Relaxed point defects in Pt3Zn (Pm-3m)

Each is one defect in a periodic cell, named by the atoms that it adds and removes. Nearby atoms may have rearranged, and its site needn't be the most stable one. Unless it was free, the lattice is the bulk crystal's, which may come from another functional.

One Pt vacancy (Pt35Zn12), relaxed in r2SCAN:
47
Lattice="3.8949 7.7898 3.8949 3.8949 3.8949 -7.7898 -7.7898 3.8949 3.8949" pbc="T T T"
Zn 3.892 3.95 -7.731
Pt 1.976 3.937 -5.843
Pt 0.012 5.841 -5.844
Pt 5.814 7.748 -5.842
Zn 3.898 7.735 -3.954
Pt 1.967 5.845 -3.929
Pt -1.939 5.851 -3.885
Zn 0 7.79 -3.895
Pt 5.842 9.737 -3.895
Pt 3.893 5.844 -1.979
Pt 1.948 7.789 -1.957
Pt 3.888 9.726 -1.956
Pt 0.002 1.946 -1.916
Pt -1.941 3.899 -1.937
Pt 1.947 3.895 -1.947
Pt 0.007 5.832 -1.914
Pt -3.895 5.874 -1.946
Pt -1.971 7.827 -1.949
Pt -0.012 9.739 -1.946
Pt 1.947 11.685 -1.947
Zn -3.896 7.851 -0.062
Pt -1.917 1.951 0.04
Pt -1.947 5.842 0
Pt 1.96 5.834 0.007
Zn 0.006 7.79 0.01
Zn 3.895 7.79 0
Pt -1.978 9.734 -0.04
Pt 1.948 9.74 0.007
Pt 5.83 9.745 -0.007
Zn 0 11.69 0.01
Zn 3.895 11.682 0
Zn 0.002 3.834 0.062
Pt -1.924 3.858 1.949
Pt 0 5.811 1.946
Pt -3.902 5.852 1.914
Pt -1.954 7.786 1.937
Pt 0 9.737 1.947
Pt -1.949 11.685 1.935
Pt -5.843 3.895 1.957
Pt 1.949 7.79 1.96
Pt -5.862 5.84 3.929
Pt -1.956 5.834 3.885
Zn -3.895 7.792 3.895
Zn 0 7.784 3.885
Pt -1.948 9.734 3.888
Zn -0.006 11.684 3.885
Pt -3.888 9.748 5.851
